Relaxed structures: Pm-3m ScF3(110) on Pm-3m BaSnO3(100)

3 cells of ScF3(110) on 4 of BaSnO3(100), with [1-10] along [011]; the film is strained by +2.3% and −3.6% in the plane and −0.8% along its normal. The learned potential PET-MAD placed the film on the substrate, for up to three pairs of terminations. DFT then relaxed up to 6 Å on each side of the interface, with the rest of the substrate held and the rest of the film rigid, and the same atoms of each slab alone.

The interface (20 Ba, 63 F, 60 O, 21 Sc and 20 Sn atoms), relaxed in r2SCAN+rVV10:
184
Lattice="4.1233 4.1233 0 -8.2465 8.2465 0 0 0 53.76" pbc="T T F"
O 2.059 2.06 7.114
O -2.065 6.183 7.114
O 2.059 6.183 7.114
O -2.065 10.307 7.114
Ba -4.122 4.122 7.239
Ba 0.001 4.122 7.239
Ba -8.245 8.245 7.239
Ba -4.122 8.245 7.239
O 0 2.06 9.175
Sn 2.06 2.059 9.153
O -2.061 4.122 9.175
O 2.062 4.122 9.175
O -4.123 6.183 9.175
Sn -2.063 6.183 9.153
O 0 6.183 9.175
Sn 2.061 6.183 9.153
O -6.184 8.245 9.175
O -2.061 8.245 9.175
O -4.123 10.306 9.175
Sn -2.063 10.306 9.153
O -2.063 2.062 11.224
O 2.061 2.062 11.224
O -6.186 6.185 11.224
O -2.063 6.185 11.224
Ba -0.003 4.12 11.253
Ba 4.121 4.12 11.253
Ba -4.126 8.244 11.253
Ba -0.002 8.244 11.253
Sn -2.062 2.062 13.287
O 0 2.062 13.287
Sn 2.062 2.062 13.287
O -2.062 4.123 13.287
O 2.062 4.123 13.287
Sn -6.185 6.185 13.287
O -4.123 6.185 13.287
Sn -2.062 6.185 13.287
O 0 6.185 13.287
O -6.185 8.246 13.287
O -2.062 8.246 13.287
O -4.123 10.308 13.287
Ba 0 0 15.349
O -2.062 2.062 15.349
O 2.062 2.062 15.349
Ba -4.123 4.123 15.349
Ba 0 4.123 15.349
O -6.185 6.185 15.349
O -2.062 6.185 15.349
Ba -4.123 8.246 15.349
Sn -2.062 2.062 17.411
O 0 2.062 17.411
Sn 2.062 2.062 17.411
O -2.062 4.123 17.411
O 2.062 4.123 17.411
Sn -6.185 6.185 17.411
O -4.123 6.185 17.411
Sn -2.062 6.185 17.411
O 0 6.185 17.411
O -6.185 8.246 17.411
O -2.062 8.246 17.411
O -4.123 10.308 17.411
Ba 0 0 19.472
O -2.062 2.062 19.472
O 2.062 2.062 19.472
Ba -4.123 4.123 19.472
Ba 0 4.123 19.472
O -6.185 6.185 19.472
O -2.062 6.185 19.472
Ba -4.123 8.246 19.472
Sn -2.049 2.078 21.549
O -0.006 2.072 21.491
Sn 2.049 2.064 21.54
O -2.056 4.121 21.492
O -4.115 6.181 21.489
Sn -2.062 6.175 21.541
O -2.048 8.229 21.541
O -6.191 8.256 21.489
O -4.142 10.322 21.54
Sn -2.063 10.308 21.495
O 2.048 4.143 21.596
O 0.015 6.176 21.602
O -6.152 6.21 23.483
Ba -0.007 0.017 23.616
O 1.905 2.05 23.617
Ba -4.113 4.123 23.624
Ba 0.021 4.15 23.638
O -2.084 6.034 23.625
Ba -4.143 8.232 23.58
O -1.922 2.212 23.688
O -2.033 8.279 25.409
O -4.099 10.347 25.396
O 2.015 4.103 25.543
O -4.16 6.218 25.533
O -6.183 8.222 25.5
Sn -2.087 10.295 25.463
O -0.026 6.149 25.567
Sn 2.005 6.127 25.723
Sn -2.089 6.279 25.669
Sn -6.097 10.286 25.662
O -0.022 1.905 26.152
O -2.212 4.104 26.157
F -4.12 8.393 27.616
F 2.081 2.144 27.682
F -2.075 6.225 27.695
F -1.829 2.277 27.941
F -4.415 5.257 28.133
Sc 0.174 1.468 28.191
Sc -2.666 4.273 28.188
F -6.994 8.021 28.2
Sc -5.197 7.104 28.409
F 3.172 4.468 29.489
F 0.381 7.23 29.468
F -2.375 10.036 29.578
F 0.71 2.68 29.7
F -1.461 4.848 29.693
F -4.313 7.539 30.042
F -4.884 10.209 30.777
Sc 2.157 3.512 30.962
Sc -0.561 6.237 30.972
F -1.887 7.661 30.965
Sc -3.299 9.029 31.003
F 0.969 5.043 31.089
F 1.145 2.494 32.391
F 3.207 4.555 32.391
F -1.604 5.242 32.391
F 0.458 7.304 32.391
F -4.353 7.991 32.391
F -2.291 10.053 32.391
Sc 0.114 1.463 33.806
F -1.26 2.837 33.806
Sc -2.635 4.212 33.806
F -4.009 5.586 33.806
Sc -5.383 6.96 33.806
F -6.758 8.335 33.806
F 1.145 2.494 35.22
F 3.207 4.555 35.22
F -1.604 5.242 35.22
F 0.458 7.304 35.22
F -4.353 7.991 35.22
F -2.291 10.053 35.22
Sc 2.176 3.524 36.635
F 0.801 4.899 36.635
Sc -0.573 6.273 36.635
F -1.947 7.648 36.635
Sc -3.322 9.022 36.635
F -4.696 10.396 36.635
F 1.145 2.494 38.049
F 3.207 4.555 38.049
F -1.604 5.242 38.049
F 0.458 7.304 38.049
F -4.353 7.991 38.049
F -2.291 10.053 38.049
Sc 0.114 1.463 39.464
F -1.26 2.837 39.464
Sc -2.635 4.212 39.464
F -4.009 5.586 39.464
Sc -5.383 6.96 39.464
F -6.758 8.335 39.464
F 1.145 2.494 40.878
F 3.207 4.555 40.878
F -1.604 5.242 40.878
F 0.458 7.304 40.878
F -4.353 7.991 40.878
F -2.291 10.053 40.878
F 0.769 4.865 42.235
F -1.98 7.614 42.235
F -4.729 10.363 42.235
Sc 2.184 3.531 42.28
Sc -0.565 6.28 42.28
Sc -3.314 9.029 42.28
F 1.117 2.467 43.669
F -1.632 5.216 43.669
F -4.381 7.965 43.669
F 3.118 4.471 43.755
F 0.369 7.22 43.755
F -2.38 9.969 43.755
Sc 0.147 1.497 45.073
Sc -2.602 4.246 45.073
Sc -5.351 6.995 45.073
F -1.552 2.548 45.209
F -4.301 5.297 45.209
F -7.049 8.046 45.209
F 0.831 2.193 46.62
F -1.918 4.941 46.62
F -4.667 7.69 46.62

The strained slab of Pm-3m ScF3(110) alone (63 F and 21 Sc atoms), relaxed in r2SCAN+rVV10:
84
Lattice="4.1233 4.1233 0 -8.2465 8.2465 0 0 0 33.6" pbc="T T F"
F 0.084 1.446 6.811
F -2.128 4.154 6.782
F -5.913 7.01 6.787
F -4.012 5.594 8.382
Sc -2.635 4.149 8.528
Sc -5.385 7.042 8.526
Sc 0.118 1.475 8.621
F -1.575 2.499 8.979
F -6.425 8.709 8.955
F 0.994 2.903 9.728
F 0.083 7.346 9.658
F -3.973 7.963 9.659
F 3.391 4.184 9.759
F -1.541 5.203 9.813
F -2.361 10.126 9.817
Sc 2.178 3.534 11.218
F 0.992 5.106 11.228
Sc -0.576 6.286 11.222
Sc -3.319 9.03 11.221
F -4.896 10.2 11.222
F -1.944 7.662 11.447
F 1.145 2.504 12.616
F 3.207 4.565 12.616
F -1.603 5.253 12.616
F 0.458 7.314 12.616
F -4.352 8.001 12.616
F -2.291 10.063 12.616
Sc 0.115 1.473 14.03
F -1.26 2.847 14.03
Sc -2.634 4.222 14.03
F -4.009 5.596 14.03
Sc -5.383 6.971 14.03
F -6.757 8.345 14.03
F 1.145 2.504 15.445
F 3.207 4.565 15.445
F -1.603 5.253 15.445
F 0.458 7.314 15.445
F -4.352 8.001 15.445
F -2.291 10.063 15.445
Sc 2.176 3.534 16.86
F 0.802 4.909 16.86
Sc -0.573 6.283 16.86
F -1.947 7.658 16.86
Sc -3.321 9.032 16.86
F -4.696 10.407 16.86
F 1.145 2.504 18.274
F 3.207 4.565 18.274
F -1.603 5.253 18.274
F 0.458 7.314 18.274
F -4.352 8.001 18.274
F -2.291 10.063 18.274
Sc 0.115 1.473 19.689
F -1.26 2.847 19.689
Sc -2.634 4.222 19.689
F -4.009 5.596 19.689
Sc -5.383 6.971 19.689
F -6.757 8.345 19.689
F 1.145 2.504 21.103
F 3.207 4.565 21.103
F -1.603 5.253 21.103
F 0.458 7.314 21.103
F -4.352 8.001 21.103
F -2.291 10.063 21.103
Sc 2.184 3.541 22.505
F 0.769 4.875 22.46
Sc -0.564 6.29 22.505
F -1.979 7.624 22.46
Sc -3.313 9.039 22.505
F -4.728 10.373 22.46
F 1.118 2.477 23.893
F -1.631 5.226 23.893
F -4.38 7.975 23.893
F 3.118 4.482 23.98
F 0.369 7.23 23.98
F -2.38 9.979 23.98
Sc 0.147 1.508 25.298
Sc -2.602 4.256 25.298
Sc -5.35 7.005 25.298
F -1.551 2.558 25.434
F -4.3 5.307 25.434
F -7.049 8.056 25.434
F 0.831 2.203 26.846
F -1.917 4.952 26.846
F -4.666 7.7 26.846

The interface (20 Ba, 63 F, 60 O, 21 Sc and 20 Sn atoms), relaxed in r2SCAN+rVV10:
184
Lattice="4.1233 4.1233 0 -8.2465 8.2465 0 0 0 56" pbc="T T F"
O -0.001 2.059 7.599
Sn 2.06 2.06 7.618
O -2.059 4.122 7.599
O 2.064 4.122 7.599
O -4.124 6.182 7.599
Sn -2.063 6.184 7.618
O -0.001 6.182 7.599
Sn 2.06 6.184 7.618
O -6.182 8.245 7.599
O -2.059 8.245 7.599
O -4.124 10.306 7.599
Sn -2.063 10.307 7.618
O 2.062 2.061 9.644
Ba -0.002 4.12 9.59
O -2.062 6.184 9.644
O 2.062 6.184 9.644
Ba -4.125 8.243 9.59
Ba -0.002 8.243 9.59
O -2.062 10.307 9.644
Ba -4.125 12.366 9.59
O 0.001 2.061 11.7
O -2.059 4.122 11.701
O 2.064 4.122 11.701
O -4.122 6.184 11.7
Sn -2.061 6.183 11.706
O 0.001 6.184 11.7
Sn 2.062 6.183 11.706
O -6.183 8.245 11.701
O -2.059 8.245 11.701
Sn -6.184 10.306 11.706
O -4.123 10.308 11.7
Sn -2.061 10.306 11.706
Ba 0 0 13.76
O -2.062 2.062 13.76
O 2.062 2.062 13.76
Ba -4.123 4.123 13.76
Ba 0 4.123 13.76
O -6.185 6.185 13.76
O -2.062 6.185 13.76
Ba -4.123 8.246 13.76
Sn -2.062 2.062 15.822
O 0 2.062 15.822
Sn 2.062 2.062 15.822
O -2.062 4.123 15.822
O 2.062 4.123 15.822
Sn -6.185 6.185 15.822
O -4.123 6.185 15.822
Sn -2.062 6.185 15.822
O 0 6.185 15.822
O -6.185 8.246 15.822
O -2.062 8.246 15.822
O -4.123 10.308 15.822
Ba 0 0 17.884
O -2.062 2.062 17.884
O 2.062 2.062 17.884
Ba -4.123 4.123 17.884
Ba 0 4.123 17.884
O -6.185 6.185 17.884
O -2.062 6.185 17.884
Ba -4.123 8.246 17.884
Sn -2.062 2.062 19.945
O 0 2.062 19.945
Sn 2.062 2.062 19.945
O -2.062 4.123 19.945
O 2.062 4.123 19.945
Sn -6.185 6.185 19.945
O -4.123 6.185 19.945
Sn -2.062 6.185 19.945
O 0 6.185 19.945
O -6.185 8.246 19.945
O -2.062 8.246 19.945
O -4.123 10.308 19.945
O -2.044 2.077 21.997
Ba -4.129 4.133 21.987
Ba -0.004 4.119 21.986
O -6.173 6.197 22.015
O -2.087 6.185 22.007
Ba -8.237 8.24 21.988
Ba -4.121 8.25 21.992
O -6.186 10.284 22.009
O 2.064 4.114 23.999
O -0.008 6.184 23.993
O -0.004 2.059 24.08
O -2.065 4.12 24.076
Sn -6.175 6.194 24.116
O -4.12 6.189 24.087
Sn -2.056 6.192 24.084
Sn 2.047 6.17 24.061
O -6.183 8.249 24.088
O -2.051 8.263 24.059
Sn -6.179 10.312 24.088
O -4.107 10.314 24.06
Ba -4.088 4.093 25.991
Ba -0.034 4.095 26.013
Ba 4.093 4.153 25.99
Ba -4.097 8.267 26.004
O 2.093 2.114 26.122
O 1.976 6.11 26.079
O -2.005 6.217 26.115
O -6.172 6.193 26.201
F -0.151 1.798 28.319
F -2.172 4.021 28.318
F -4.298 7.951 28.748
F -4.242 5.253 29.787
F -6.985 8.074 29.775
Sc -5.349 6.923 29.879
Sc 0.139 1.471 30.095
Sc -2.57 4.164 30.097
F -0.967 3.068 30.673
F -2.43 9.884 31.14
F 1.564 2.235 31.243
F 3.035 4.51 31.22
F 0.472 7.003 31.175
F -1.847 5.569 31.29
F -4.462 7.79 31.448
F 0.649 4.671 32.617
Sc 2.2 3.457 32.726
Sc -0.567 6.22 32.722
Sc -3.308 8.957 32.68
F -1.77 7.754 32.794
F -4.554 10.454 32.834
F 1.164 2.434 34.099
F 3.226 4.495 34.099
F -1.585 5.183 34.099
F 0.477 7.244 34.099
F -4.334 7.932 34.099
F -2.272 9.993 34.099
Sc 0.133 1.403 35.514
F -1.241 2.777 35.514
Sc -2.615 4.152 35.514
F -3.99 5.526 35.514
Sc -5.364 6.901 35.514
F -6.739 8.275 35.514
F 1.164 2.434 36.928
F 3.226 4.495 36.928
F -1.585 5.183 36.928
F 0.477 7.244 36.928
F -4.334 7.932 36.928
F -2.272 9.993 36.928
Sc 2.195 3.465 38.343
F 0.821 4.839 38.343
Sc -0.554 6.214 38.343
F -1.928 7.588 38.343
Sc -3.303 8.962 38.343
F -4.677 10.337 38.343
F 1.164 2.434 39.757
F 3.226 4.495 39.757
F -1.585 5.183 39.757
F 0.477 7.244 39.757
F -4.334 7.932 39.757
F -2.272 9.993 39.757
Sc 0.133 1.403 41.172
F -1.241 2.777 41.172
Sc -2.615 4.152 41.172
F -3.99 5.526 41.172
Sc -5.364 6.901 41.172
F -6.739 8.275 41.172
F 1.164 2.434 42.586
F 3.226 4.495 42.586
F -1.585 5.183 42.586
F 0.477 7.244 42.586
F -4.334 7.932 42.586
F -2.272 9.993 42.586
F 0.788 4.805 43.943
F -1.961 7.554 43.943
F -4.71 10.303 43.943
Sc 2.203 3.471 43.988
Sc -0.546 6.22 43.988
Sc -3.295 8.969 43.988
F 1.136 2.408 45.377
F -1.613 5.157 45.377
F -4.361 7.905 45.377
F 3.137 4.412 45.463
F 0.388 7.161 45.463
F -2.361 9.909 45.463
Sc 0.166 1.438 46.781
Sc -2.583 4.187 46.781
Sc -5.332 6.936 46.781
F -1.533 2.489 46.917
F -4.281 5.237 46.917
F -7.03 7.986 46.917
F 0.85 2.133 48.329
F -1.899 4.882 48.329
F -4.648 7.631 48.329
